Relaxed surfaces of V3Ni9Cu3Zn (P21/m)

Miller indices refer to the conventional cell with roughly a = 4.4 Å, b = 5.0 Å, c = 16.6 Å, beta = 96.0°. A slab's termination, or an adsorbate's site, needn't be the most stable one. Unless it was free, the lattice is the bulk crystal's, which may come from another functional.

A (001) slab (6 Cu, 18 Ni, 6 V and 2 Zn atoms), relaxed in RPBE:
32
Lattice="4.4523 0 0 0 5.0693 0 0 0 29.1539" pbc="T T F"
Zn 1.997 1.267 7.267
Cu 4.212 2.548 7.324
Cu 1.993 3.802 7.277
Cu 4.212 5.056 7.324
Ni 3.46 1.267 9.443
Ni 1.212 2.536 9.428
Ni 1.212 5.068 9.428
V 3.436 3.802 9.501
V 0.416 1.267 11.445
Ni 2.654 2.535 11.49
Ni 0.443 3.802 11.477
Ni 2.654 5.069 11.49
Ni 4.112 0.001 13.54
Ni 4.112 2.534 13.54
Ni 1.879 1.267 13.552
V 1.887 3.802 13.574
V 3.319 1.267 15.58
Ni 1.094 2.535 15.614
Ni 3.327 3.802 15.602
Ni 1.094 5.069 15.614
Ni 2.551 0.001 17.663
Ni 0.31 1.267 17.676
Ni 2.551 2.534 17.663
V 0.337 3.802 17.709
Ni 3.993 0.002 19.726
V 1.769 1.267 19.653
Ni 3.993 2.533 19.726
Ni 1.746 3.802 19.71
Cu 0.993 0.014 21.83
Cu 0.993 2.521 21.83
Cu 3.212 1.267 21.877
Zn 3.208 3.802 21.887

A (001) slab with H added as an adsorbate (12 Cu, 1 H, 36 Ni, 12 V and 4 Zn atoms), relaxed in RPBE with the first 32 atoms held:
65
Lattice="4.4523 5.0693 0 -4.4523 5.0693 0 0 0 29.1539" pbc="T T F"
Cu -2.459 3.802 6.027
Cu 1.993 3.802 6.027
Zn -2.455 6.337 6.017
Zn 1.997 6.337 6.017
Cu -0.24 2.548 6.074
Cu -0.24 5.056 6.074
Cu 4.212 5.056 6.074
Cu -0.24 7.618 6.074
Ni -0.993 1.267 8.193
Ni 1.212 2.536 8.178
Ni -3.24 5.068 8.178
Ni 1.212 5.068 8.178
Ni -0.993 6.337 8.193
Ni 1.212 7.606 8.178
V -1.016 3.802 8.251
V -1.016 8.871 8.251
V 0.416 1.267 10.195
Ni -1.798 2.535 10.24
Ni 0.443 3.802 10.227
Ni -1.798 5.069 10.24
Ni 2.654 5.069 10.24
V 0.416 6.337 10.195
Ni -1.798 7.605 10.24
Ni 0.443 8.871 10.227
Ni -0.341 2.534 12.29
V -2.565 3.802 12.324
V 1.887 3.802 12.324
Ni -0.341 5.07 12.29
Ni 4.112 5.07 12.29
Ni -2.574 6.337 12.302
Ni 1.879 6.337 12.302
Ni -0.341 7.603 12.29
V -1.131 6.337 14.333
V 3.321 6.337 14.333
Ni 1.095 2.534 14.364
Ni -1.127 3.802 14.352
Ni 3.327 3.802 14.351
Ni -3.356 5.069 14.364
Ni 1.095 5.07 14.364
Ni 1.097 7.604 14.364
Ni 0.31 1.267 16.427
Ni -1.904 2.533 16.415
Ni -1.904 5.071 16.415
Ni 2.55 5.072 16.41
Ni 0.31 6.337 16.427
Ni -1.903 7.601 16.41
V 0.342 3.802 16.459
V 0.329 8.871 16.458
V -2.685 6.327 18.433
V 1.768 6.346 18.433
Ni -0.454 2.534 18.466
Ni -2.71 3.802 18.451
Ni 1.754 3.802 18.464
Ni -0.454 5.07 18.466
Ni 4 5.075 18.468
Ni -0.452 7.598 18.468
Cu 0.999 2.513 20.586
Zn -1.221 3.802 20.589
Zn 3.198 3.802 20.629
Cu -3.469 5.058 20.635
Cu 0.999 5.091 20.586
Cu -1.246 6.315 20.612
Cu 3.206 6.358 20.612
Cu 0.983 7.615 20.635
H 0.342 8.871 21.677

A (001) slab with H added as an adsorbate (12 Cu, 1 H, 36 Ni, 12 V and 4 Zn atoms), relaxed in RPBE with the first 32 atoms held:
65
Lattice="4.4523 5.0693 0 -4.4523 5.0693 0 0 0 29.1539" pbc="T T F"
Cu -2.459 3.802 6.027
Cu 1.993 3.802 6.027
Zn -2.455 6.337 6.017
Zn 1.997 6.337 6.017
Cu -0.24 2.548 6.074
Cu -0.24 5.056 6.074
Cu 4.212 5.056 6.074
Cu -0.24 7.618 6.074
Ni -0.993 1.267 8.193
Ni 1.212 2.536 8.178
Ni -3.24 5.068 8.178
Ni 1.212 5.068 8.178
Ni -0.993 6.337 8.193
Ni 1.212 7.606 8.178
V -1.016 3.802 8.251
V -1.016 8.871 8.251
V 0.416 1.267 10.195
Ni -1.798 2.535 10.24
Ni 0.443 3.802 10.227
Ni -1.798 5.069 10.24
Ni 2.654 5.069 10.24
V 0.416 6.337 10.195
Ni -1.798 7.605 10.24
Ni 0.443 8.871 10.227
Ni -0.341 2.534 12.29
V -2.565 3.802 12.324
V 1.887 3.802 12.324
Ni -0.341 5.07 12.29
Ni 4.112 5.07 12.29
Ni -2.574 6.337 12.302
Ni 1.879 6.337 12.302
Ni -0.341 7.603 12.29
V -1.129 6.337 14.328
V 3.318 6.337 14.329
Ni 1.096 2.536 14.362
Ni -1.122 3.799 14.353
Ni 3.33 3.805 14.353
Ni -3.356 5.068 14.362
Ni 1.095 5.069 14.366
Ni 1.095 7.604 14.366
Ni 0.303 1.267 16.412
Ni -1.915 2.536 16.425
Ni -1.903 5.066 16.412
Ni 2.537 5.068 16.425
Ni 0.303 6.337 16.427
Ni -1.903 7.607 16.412
V 0.336 3.8 16.461
V 0.336 8.873 16.461
V -2.675 6.337 18.363
V 1.785 6.337 18.415
Ni -0.461 2.529 18.465
Ni -2.713 3.825 18.494
Ni 1.739 3.779 18.494
Ni -0.449 5.067 18.474
Ni 3.992 5.075 18.465
Ni -0.449 7.606 18.474
Cu 0.991 2.522 20.609
Zn -1.237 3.809 20.622
Zn 3.216 3.795 20.622
Cu -3.462 5.082 20.609
Cu 1.012 5.084 20.589
Cu -1.206 6.337 20.594
Cu 1.012 7.589 20.589
Cu 3.233 6.337 20.695
H 0.324 1.267 21.615

A (001) slab with H added as an adsorbate (12 Cu, 1 H, 36 Ni, 12 V and 4 Zn atoms), relaxed in RPBE with the first 32 atoms held:
65
Lattice="4.4523 5.0693 0 -4.4523 5.0693 0 0 0 29.1539" pbc="T T F"
Cu -2.459 3.802 6.027
Cu 1.993 3.802 6.027
Zn -2.455 6.337 6.017
Zn 1.997 6.337 6.017
Cu -0.24 2.548 6.074
Cu -0.24 5.056 6.074
Cu 4.212 5.056 6.074
Cu -0.24 7.618 6.074
Ni -0.993 1.267 8.193
Ni 1.212 2.536 8.178
Ni -3.24 5.068 8.178
Ni 1.212 5.068 8.178
Ni -0.993 6.337 8.193
Ni 1.212 7.606 8.178
V -1.016 3.802 8.251
V -1.016 8.871 8.251
V 0.416 1.267 10.195
Ni -1.798 2.535 10.24
Ni 0.443 3.802 10.227
Ni -1.798 5.069 10.24
Ni 2.654 5.069 10.24
V 0.416 6.337 10.195
Ni -1.798 7.605 10.24
Ni 0.443 8.871 10.227
Ni -0.341 2.534 12.29
V -2.565 3.802 12.324
V 1.887 3.802 12.324
Ni -0.341 5.07 12.29
Ni 4.112 5.07 12.29
Ni -2.574 6.337 12.302
Ni 1.879 6.337 12.302
Ni -0.341 7.603 12.29
V -1.131 6.337 14.324
V 3.317 6.337 14.324
Ni 1.097 2.536 14.361
Ni -1.122 3.799 14.353
Ni 3.33 3.805 14.353
Ni -3.355 5.068 14.361
Ni 1.094 5.069 14.367
Ni 1.094 7.604 14.367
Ni 0.301 1.267 16.414
Ni -1.905 2.535 16.421
Ni -1.902 5.066 16.408
Ni 2.548 5.069 16.421
Ni 0.308 6.337 16.43
Ni -1.902 7.608 16.408
V 0.337 3.802 16.465
V 0.337 8.871 16.465
V -2.679 6.337 18.341
V 1.77 6.337 18.405
Ni -0.447 2.525 18.483
Ni -2.703 3.807 18.477
Ni 1.75 3.797 18.477
Ni -0.468 5.078 18.484
Ni 4.006 5.078 18.483
Ni -0.468 7.595 18.484
Cu 0.999 2.521 20.589
Zn -1.231 3.781 20.624
Zn 3.222 3.823 20.624
Cu -3.453 5.083 20.589
Cu 0.978 5.081 20.587
Cu 3.185 6.337 20.618
Cu 0.978 7.592 20.587
Cu -1.245 6.337 20.673
H -2.771 6.337 21.578

A (001) slab with S added as an adsorbate (12 Cu, 36 Ni, 1 S, 12 V and 4 Zn atoms), relaxed in RPBE with the first 32 atoms held:
65
Lattice="4.4523 5.0693 0 -4.4523 5.0693 0 0 0 29.1539" pbc="T T F"
Cu -2.459 3.802 6.027
Cu 1.993 3.802 6.027
Zn -2.455 6.337 6.017
Zn 1.997 6.337 6.017
Cu -0.24 2.548 6.074
Cu -0.24 5.056 6.074
Cu 4.212 5.056 6.074
Cu -0.24 7.618 6.074
Ni -0.993 1.267 8.193
Ni 1.212 2.536 8.178
Ni -3.24 5.068 8.178
Ni 1.212 5.068 8.178
Ni -0.993 6.337 8.193
Ni 1.212 7.606 8.178
V -1.016 3.802 8.251
V -1.016 8.871 8.251
V 0.416 1.267 10.195
Ni -1.798 2.535 10.24
Ni 0.443 3.802 10.227
Ni -1.798 5.069 10.24
Ni 2.654 5.069 10.24
V 0.416 6.337 10.195
Ni -1.798 7.605 10.24
Ni 0.443 8.871 10.227
Ni -0.341 2.534 12.29
V -2.565 3.802 12.324
V 1.887 3.802 12.324
Ni -0.341 5.07 12.29
Ni 4.112 5.07 12.29
Ni -2.574 6.337 12.302
Ni 1.879 6.337 12.302
Ni -0.341 7.603 12.29
V -1.131 6.337 14.329
V 3.317 6.337 14.324
Ni 1.095 2.536 14.363
Ni -1.126 3.797 14.355
Ni 3.327 3.807 14.355
Ni -3.357 5.067 14.363
Ni 1.092 5.07 14.367
Ni 1.092 7.603 14.367
Ni 0.295 1.267 16.422
Ni -1.912 2.532 16.421
Ni -1.901 5.066 16.416
Ni 2.54 5.071 16.421
Ni 0.308 6.337 16.436
Ni -1.901 7.607 16.416
V 0.331 3.801 16.456
V 0.331 8.872 16.456
V -2.678 6.337 18.354
V 1.786 6.337 18.414
Ni -0.448 2.529 18.473
Ni -2.714 3.81 18.464
Ni 1.739 3.794 18.464
Ni -0.466 5.087 18.497
Ni 4.004 5.075 18.473
Ni -0.466 7.586 18.497
Cu 0.96 2.564 20.605
Zn -1.255 3.789 20.564
Zn 3.197 3.815 20.564
Cu -3.493 5.04 20.605
Cu 0.993 5.096 20.577
Cu 3.196 6.337 20.617
Cu 0.993 7.577 20.577
Cu -1.224 6.337 20.717
S -2.854 6.337 22.318

A (001) slab with S added as an adsorbate (12 Cu, 36 Ni, 1 S, 12 V and 4 Zn atoms), relaxed in RPBE with the first 32 atoms held:
65
Lattice="4.4523 5.0693 0 -4.4523 5.0693 0 0 0 29.1539" pbc="T T F"
Cu -2.459 3.802 6.027
Cu 1.993 3.802 6.027
Zn -2.455 6.337 6.017
Zn 1.997 6.337 6.017
Cu -0.24 2.548 6.074
Cu -0.24 5.056 6.074
Cu 4.212 5.056 6.074
Cu -0.24 7.618 6.074
Ni -0.993 1.267 8.193
Ni 1.212 2.536 8.178
Ni -3.24 5.068 8.178
Ni 1.212 5.068 8.178
Ni -0.993 6.337 8.193
Ni 1.212 7.606 8.178
V -1.016 3.802 8.251
V -1.016 8.871 8.251
V 0.416 1.267 10.195
Ni -1.798 2.535 10.24
Ni 0.443 3.802 10.227
Ni -1.798 5.069 10.24
Ni 2.654 5.069 10.24
V 0.416 6.337 10.195
Ni -1.798 7.605 10.24
Ni 0.443 8.871 10.227
Ni -0.341 2.534 12.29
V -2.565 3.802 12.324
V 1.887 3.802 12.324
Ni -0.341 5.07 12.29
Ni 4.112 5.07 12.29
Ni -2.574 6.337 12.302
Ni 1.879 6.337 12.302
Ni -0.341 7.603 12.29
V -1.129 6.337 14.33
V 3.316 6.337 14.325
Ni 1.097 2.538 14.359
Ni -1.124 3.798 14.354
Ni 3.328 3.806 14.354
Ni -3.355 5.066 14.359
Ni 1.093 5.07 14.37
Ni 1.093 7.603 14.37
Ni 0.298 1.267 16.401
Ni -1.915 2.534 16.426
Ni -1.906 5.068 16.415
Ni 2.537 5.07 16.426
Ni 0.3 6.337 16.436
Ni -1.906 7.606 16.415
V 0.336 3.804 16.459
V 0.336 8.869 16.459
V -2.701 6.337 18.349
V 1.795 6.337 18.424
Ni -0.445 2.519 18.461
Ni -2.715 3.814 18.492
Ni 1.738 3.79 18.492
Ni -0.461 5.068 18.482
Ni 4.007 5.085 18.461
Ni -0.461 7.605 18.482
Cu 1.036 2.572 20.607
Zn -1.223 3.79 20.565
Zn 3.229 3.814 20.565
Cu -3.416 5.032 20.607
Cu 1.004 5.096 20.588
Cu -1.208 6.337 20.609
Cu 1.004 7.577 20.588
Cu 3.205 6.337 20.714
S 0.416 1.267 22.319
